Relaxed point defects in HfAg2BeTe4 (P-42m)

Each is one defect in a periodic cell, named by the atoms that it adds and removes. Nearby atoms may have rearranged, and its site needn't be the most stable one. Unless it was free, the lattice is the bulk crystal's, which may come from another functional.

Ta in place of one Hf atom (Ag12Be6Hf5TaTe24, charge -1, atomic moments summing to 1.2 μB), relaxed in r2SCAN:
48
Lattice="-6.3782 6.3782 6.0842 -6.3782 -6.3782 6.0842 12.7564 0 6.0842" pbc="T T T"
Ta -0.012 0.011 0.213
Te -1.581 -1.557 1.799
Be -0.004 0.009 2.972
Te 1.514 -1.51 4.346
Te -1.534 1.521 4.349
Hf -0.008 0.007 6.032
Ag 0.006 -3.18 6.056
Ag -3.201 0.012 6.069
Ag 3.184 -0.008 6.068
Hf 6.392 0.012 6.084
Ag 9.6 -0.012 6.131
Ag -6.436 3.221 6.147
Ag -0.037 3.196 6.066
Ag -6.355 -3.201 6.155
Te 1.507 -4.866 7.78
Te -7.917 -1.489 7.803
Te -1.507 -1.5 7.768
Te 4.868 -1.498 7.785
Te -4.88 1.508 7.796
Te 1.497 1.515 7.761
Te 7.884 1.52 7.806
Te -1.524 4.881 7.797
Te -4.811 -4.8 7.876
Be -6.404 0.016 9.129
Be -0.003 0.009 9.101
Be 6.361 0.017 9.134
Te 1.503 -1.497 10.443
Te -1.515 1.523 10.438
Te -1.498 -4.861 10.46
Te 4.925 -4.902 10.527
Te -4.891 -1.497 10.452
Te 7.856 -1.508 10.466
Te -7.924 1.519 10.463
Te 4.854 1.529 10.467
Te 1.525 4.884 10.465
Ag 0.001 -3.172 12.179
Ag -9.621 0.029 12.2
Hf -6.402 0.012 12.161
Ag -3.192 0 12.155
Hf -0.008 0.014 12.157
Ag 3.167 0.027 12.17
Hf 6.357 0.008 12.176
Ag 0.003 3.198 12.161
Te -1.511 -1.489 13.876
Te 1.485 1.514 13.886
Be -6.373 0.002 15.202
Be -0.017 0.012 15.263
Te 1.417 -1.456 16.606

Ta in place of one Hf atom (Ag12Be6Hf5TaTe24, atomic moments summing to 0.7 μB), loosely relaxed in r2SCAN:
48
Lattice="-6.3782 6.3782 6.0842 -6.3782 -6.3782 6.0842 12.7564 0 6.0842" pbc="T T T"
Te -1.499 -1.503 1.677
Be 0.002 -0.004 3.008
Te 1.507 -1.509 4.354
Te -1.509 1.499 4.356
Ag -0.008 -3.187 6.07
Hf -6.376 -0.005 6.081
Ag -3.18 -0.007 6.086
Hf 0.004 -0.002 6.078
Ag 3.186 0 6.08
Hf 6.382 0 6.083
Ag 9.563 0 6.071
Ag -6.375 3.182 6.083
Ag -0.006 3.185 6.07
Te -4.878 -4.878 7.765
Te 1.508 -4.866 7.789
Te -7.89 -1.515 7.797
Te -1.506 -1.513 7.796
Te 4.868 -1.51 7.794
Te -4.865 1.505 7.794
Te 1.512 1.512 7.793
Te 7.901 1.506 7.804
Te -1.51 4.864 7.796
Be 0 -6.373 9.124
Be -6.376 -0.006 9.125
Be 0.001 0.003 9.125
Be 6.379 -0.005 9.124
Te -7.897 1.509 10.446
Te -1.508 -4.863 10.461
Te 4.873 -4.873 10.477
Te -4.862 -1.515 10.451
Te 1.51 -1.514 10.452
Te 7.895 -1.517 10.45
Te -1.511 1.513 10.459
Te 4.867 1.507 10.457
Te 1.512 4.863 10.451
Ag 0.012 -3.186 12.183
Ag 6.375 -3.187 12.164
Ag -9.562 -0.004 12.174
Hf -6.379 -0.002 12.162
Ag -3.185 -0.001 12.172
Hf 0.002 -0.001 12.168
Ag 3.182 -0.006 12.165
Ag 0.009 3.186 12.183
Te -1.501 -1.506 13.893
Te 1.511 1.498 13.894
Be 0.003 -0.004 15.244
Te 1.505 -1.508 16.565
Ta 0 0.002 18.244

Ta in place of one Hf atom (Ag24Be12Hf11TaTe48, charge +1), relaxed in r2SCAN:
96
Lattice="6.3782 6.3782 -12.1683 -12.7564 -6.3782 -6.0842 -6.3782 12.7564 -6.0842" pbc="T T T"
Te -7.887 7.881 -19.96
Te -11.252 11.253 -19.985
Te -7.892 14.271 -19.968
Ag -6.378 3.203 -18.251
Ag -12.761 9.566 -18.252
Ag -6.378 9.566 -18.254
Ag -9.566 12.76 -18.257
Hf -6.384 12.755 -18.257
Ag -3.189 12.756 -18.251
Ag -9.567 6.378 -18.247
Hf -6.378 6.375 -18.249
Te -4.903 1.469 -16.613
Te -1.476 17.659 -16.611
Te -7.889 4.86 -16.537
Te -11.25 7.883 -16.54
Te -4.867 7.884 -16.545
Te -7.891 11.246 -16.545
Te -1.513 11.245 -16.545
Te -4.871 14.261 -16.546
Be -6.378 -0.003 -15.189
Be -12.76 6.368 -15.212
Be -6.37 6.375 -15.207
Be 0.002 6.379 -15.21
Be -6.381 12.755 -15.215
Be -0.006 12.756 -15.213
Te -7.878 1.503 -13.901
Te -11.246 4.867 -13.875
Te -4.862 4.866 -13.877
Te 1.518 4.865 -13.878
Te -14.274 7.885 -13.88
Te -7.88 7.883 -13.878
Te -1.512 7.882 -13.878
Te -11.242 11.247 -13.873
Te -4.869 11.25 -13.878
Te 1.508 11.254 -13.878
Te -1.513 14.267 -13.88
Ag -9.564 -0.003 -12.169
Hf -6.378 -0.004 -12.167
Ag -12.755 3.185 -12.169
Ag -6.372 3.188 -12.168
Ag 0.001 3.188 -12.163
Ag -15.926 6.374 -12.168
Hf -12.755 6.374 -12.168
Ag -9.562 6.376 -12.167
Hf -6.374 6.374 -12.165
Ag -3.185 6.377 -12.166
Hf -0.002 6.374 -12.169
Ag 3.172 6.373 -12.166
Ag -12.758 9.566 -12.168
Ag -6.365 9.565 -12.17
Ag -0.007 9.566 -12.182
Ag -3.19 12.746 -12.169
Hf -6.378 12.753 -12.17
Hf -0.006 12.756 -12.166
Te -7.888 -1.51 -10.461
Te -11.247 1.502 -10.457
Te -4.869 1.503 -10.464
Te -14.273 4.863 -10.457
Te -7.885 4.867 -10.455
Te -1.51 4.865 -10.459
Te -11.246 7.883 -10.463
Te -4.861 7.886 -10.458
Te 1.515 7.888 -10.462
Te -1.517 11.237 -10.459
Te -7.879 11.249 -10.436
Te -4.873 14.256 -10.437
Be -12.761 -0.007 -9.128
Be -6.376 -0.003 -9.122
Be -12.758 6.383 -9.127
Be -6.37 6.376 -9.129
Be 0.004 6.369 -9.129
Be -6.376 12.753 -9.149
Te -11.245 -1.519 -7.792
Te -7.886 1.503 -7.79
Te -1.509 1.506 -7.789
Te -11.249 4.872 -7.798
Te -4.866 4.865 -7.792
Te 1.517 4.864 -7.797
Te -7.886 7.891 -7.797
Te -1.504 7.88 -7.797
Te -4.905 11.283 -7.723
Ag -9.566 -0.003 -6.077
Hf -6.376 -0.004 -6.078
Ag -3.187 0.007 -6.076
Ag -6.378 3.187 -6.085
Ag -0.005 3.187 -6.087
Hf -6.378 6.372 -6.085
Ag -3.187 6.372 -6.093
Hf 0.004 6.37 -6.083
Ag -6.38 9.547 -6.085
Ta -6.378 12.752 -6.081
Te -7.888 -1.514 -4.367
Te -4.866 1.51 -4.37
Te -1.515 4.863 -4.375
Te -4.864 7.89 -4.378
Te -1.471 1.467 -1.64

Ta in place of one Hf atom (Ag12Be6Hf5TaTe24, charge +1), loosely relaxed in HSE06:
48
Lattice="-6.3782 6.3782 6.0842 -6.3782 -6.3782 6.0842 12.7564 0 6.0842" pbc="T T T"
Te -1.455 -1.455 1.628
Be -0.004 -0.005 3.063
Te 1.491 -1.497 4.344
Te -1.501 1.487 4.35
Ag -6.377 -3.178 6.084
Ag -0.014 -3.19 6.07
Ag -3.185 -0.01 6.093
Hf -0.002 -0.002 6.078
Ag 3.187 0.007 6.078
Hf 6.374 -0.002 6.082
Ag 9.549 -0.002 6.07
Ag -6.376 3.171 6.083
Ag -0.001 3.189 6.069
Te -4.927 -4.927 7.724
Te 1.494 -4.877 7.794
Te -7.876 -1.504 7.8
Te -1.493 -1.498 7.797
Te 4.878 -1.495 7.802
Te -4.881 1.495 7.8
Te 1.491 1.495 7.791
Te 7.889 1.489 7.81
Te -1.495 4.88 7.803
Be 0.001 -6.366 9.124
Be -6.376 -0.009 9.125
Be 0.001 0.001 9.123
Be 6.379 -0.009 9.122
Te -4.874 -1.498 10.445
Te 1.497 -1.499 10.45
Te 7.879 -1.506 10.447
Te -7.885 1.49 10.439
Te 4.883 1.497 10.449
Te 1.497 4.878 10.444
Te -1.494 -4.874 10.454
Te 4.928 -4.925 10.525
Te -1.491 1.496 10.458
Ag 0.017 -3.189 12.182
Ta -12.752 -0.002 12.164
Ag -9.547 -0.002 12.18
Hf -6.371 -0.003 12.162
Ag -3.185 0.006 12.173
Hf 0.004 -0.003 12.166
Ag 3.188 -0.01 12.157
Hf 6.381 -0.004 12.164
Ag 0.002 3.189 12.182
Te -1.489 -1.495 13.904
Te 1.504 1.489 13.901
Be 0.008 -0.003 15.183
Te 1.461 -1.457 16.616

Ta in place of one Hf atom (Ag12Be6Hf5TaTe24, atomic moments summing to 0.7 μB), relaxed in HSE06:
48
Lattice="-6.3782 6.3782 6.0842 -6.3782 -6.3782 6.0842 12.7564 0 6.0842" pbc="T T T"
Te -1.479 -1.476 1.679
Be -0.002 -0.004 3.017
Te 1.495 -1.496 4.354
Te -1.501 1.487 4.358
Ag -0.007 -3.189 6.068
Hf -6.376 -0.003 6.081
Ag -3.182 -0.005 6.095
Hf 0 -0.004 6.078
Ag 3.187 0 6.08
Hf 6.385 -0.002 6.082
Ag 9.565 0 6.067
Ag -6.375 3.187 6.083
Ag -0.009 3.187 6.069
Te -4.903 -4.901 7.772
Te 1.493 -4.882 7.795
Te -7.877 -1.5 7.798
Te -1.492 -1.502 7.803
Te 4.884 -1.495 7.801
Te -4.882 1.494 7.802
Te 1.494 1.497 7.796
Te 7.887 1.49 7.805
Te -1.497 4.877 7.802
Be 0.001 -6.376 9.123
Be -6.379 -0.004 9.123
Be 0.001 0 9.125
Be 6.383 -0.004 9.124
Te -4.88 -1.498 10.446
Te 1.496 -1.503 10.446
Te 7.881 -1.501 10.449
Te -7.885 1.492 10.445
Te 4.885 1.496 10.448
Te 1.498 4.876 10.445
Te -1.492 -4.88 10.455
Te 4.901 -4.898 10.472
Te -1.493 1.498 10.455
Ag 0.01 -3.189 12.184
Ag 6.376 -3.188 12.164
Ag -9.563 -0.002 12.181
Hf -6.381 -0.003 12.162
Ag -3.186 -0.002 12.172
Hf 0.005 -0.003 12.168
Ag 3.185 -0.004 12.156
Ag 0.012 3.187 12.184
Te -1.49 -1.495 13.893
Te 1.504 1.486 13.892
Be 0.007 -0.004 15.233
Te 1.485 -1.481 16.563
Ta 0.002 0.002 18.244

Ta in place of one Hf atom (Ag12Be6Hf5TaTe24, charge -1, atomic moments summing to 1.2 μB), loosely relaxed in HSE06:
48
Lattice="-6.3782 6.3782 6.0842 -6.3782 -6.3782 6.0842 12.7564 0 6.0842" pbc="T T T"
Ta -0.011 0.013 0.216
Te -1.571 -1.546 1.817
Be -0.007 0.01 2.964
Te 1.498 -1.491 4.341
Te -1.518 1.505 4.346
Hf -0.009 0.007 6.032
Ag -6.356 -3.21 6.148
Ag 0.005 -3.178 6.056
Ag -3.202 0.019 6.075
Ag 3.185 -0.009 6.068
Hf 6.398 0.012 6.085
Ag 9.608 -0.015 6.128
Ag -6.434 3.235 6.138
Ag -0.04 3.195 6.067
Te 1.484 -4.882 7.787
Te -7.902 -1.478 7.804
Te -1.495 -1.484 7.773
Te 4.885 -1.483 7.793
Te -4.902 1.5 7.801
Te 1.482 1.496 7.766
Te 7.873 1.503 7.809
Te -1.506 4.899 7.798
Te -4.825 -4.812 7.898
Be -6.407 0.015 9.123
Be -0.005 0.009 9.102
Be 6.367 0.016 9.135
Te 1.486 -1.483 10.44
Te -1.499 1.507 10.439
Te -1.486 -4.876 10.456
Te 4.943 -4.934 10.521
Te -4.914 -1.481 10.45
Te 7.847 -1.49 10.466
Te -7.903 1.498 10.467
Te 4.871 1.511 10.461
Te 1.513 4.896 10.458
Ag 0.002 -3.176 12.181
Ag -9.628 0.038 12.206
Hf -6.408 0.01 12.163
Ag -3.199 0.001 12.155
Hf -0.006 0.012 12.157
Ag 3.171 0.02 12.163
Hf 6.359 0.008 12.172
Ag 0.012 3.2 12.165
Te -1.502 -1.475 13.868
Te 1.479 1.497 13.877
Be -6.375 -0.001 15.208
Be -0.016 0.013 15.255
Te 1.401 -1.42 16.601
